Relaxed crystal structures

ScCd (Pm-3m), relaxed in r2SCAN+rVV10:
{"group": "Pm-3m", "cell": {"a": 3.506}, "sites": [["Sc", "1a", 0, 0, 0], ["Cd", "1b", 0.5, 0.5, 0.5]]}

ThSc (Fd-3m), relaxed in r2SCAN+rVV10:
{"group": "Fd-3m", "origin": 2, "cell": {"a": 9.641}, "sites": [["Sc", "16c", 0, 0, 0], ["Th", "16d", 0.5, 0.5, 0.5]]}

Sc (Fm-3m), no spin, relaxed in r2SCAN+rVV10:
{"group": "Fm-3m", "cell": {"a": 4.633}, "sites": [["Sc", "4a", 0, 0, 0]]}

ScH (F-43m), relaxed in r2SCAN+rVV10:
{"group": "F-43m", "cell": {"a": 4.732}, "sites": [["Sc", "4a", 0, 0, 0], ["H", "4c", 0.25, 0.25, 0.25]]}

ScZr (Fd-3m), relaxed in r2SCAN+rVV10:
{"group": "Fd-3m", "origin": 2, "cell": {"a": 9.099}, "sites": [["Sc", "16c", 0, 0, 0], ["Zr", "16d", 0.5, 0.5, 0.5]]}

YSc (Fd-3m), relaxed in r2SCAN+rVV10:
{"group": "Fd-3m", "origin": 2, "cell": {"a": 9.713}, "sites": [["Sc", "16c", 0, 0, 0], ["Y", "16d", 0.5, 0.5, 0.5]]}

ScAl (Pm-3m), relaxed in r2SCAN+rVV10:
{"group": "Pm-3m", "cell": {"a": 3.363}, "sites": [["Sc", "1a", 0, 0, 0], ["Al", "1b", 0.5, 0.5, 0.5]]}

LiSc (Pm-3m), relaxed in r2SCAN+rVV10:
{"group": "Pm-3m", "cell": {"a": 3.486}, "sites": [["Sc", "1a", 0, 0, 0], ["Li", "1b", 0.5, 0.5, 0.5]]}

ScAg (Pm-3m), relaxed in r2SCAN+rVV10:
{"group": "Pm-3m", "cell": {"a": 3.4}, "sites": [["Sc", "1a", 0, 0, 0], ["Ag", "1b", 0.5, 0.5, 0.5]]}
